Relaxed surfaces of Cu3Mg3Be (P3m1)

Miller indices refer to the conventional cell with roughly a = 5.0 Å, c = 14.2 Å. A slab's termination, or an adsorbate's site, needn't be the most stable one. Unless it was free, the lattice is the bulk crystal's, which may come from another functional.

A (0001) slab (3 Be, 9 Cu and 9 Mg atoms), relaxed in PBEsol with the first 7 atoms held:
21
Lattice="4.9424 0 0 -2.4712 4.2802 0 0 0 26.7346" pbc="T T F"
Be 0 2.853 11.462
Mg 2.471 1.427 11.923
Cu 0 1.428 13.351
Cu -1.234 3.566 13.351
Cu 1.234 3.566 13.351
Mg 2.471 1.427 14.777
Be 0 0 15.225
Mg 2.471 1.427 7.236
Mg 0 2.853 7.193
Mg 0 0 8.163
Cu -1.232 2.142 9.594
Cu 1.232 2.142 9.594
Cu 0 4.276 9.594
Mg 0 0 11.001
Mg 0 2.853 15.706
Cu 1.229 0.71 17.104
Cu 3.713 0.71 17.104
Cu 2.471 2.861 17.104
Mg 0 2.853 18.604
Be 2.471 1.427 18.853
Mg 0 0 19.457
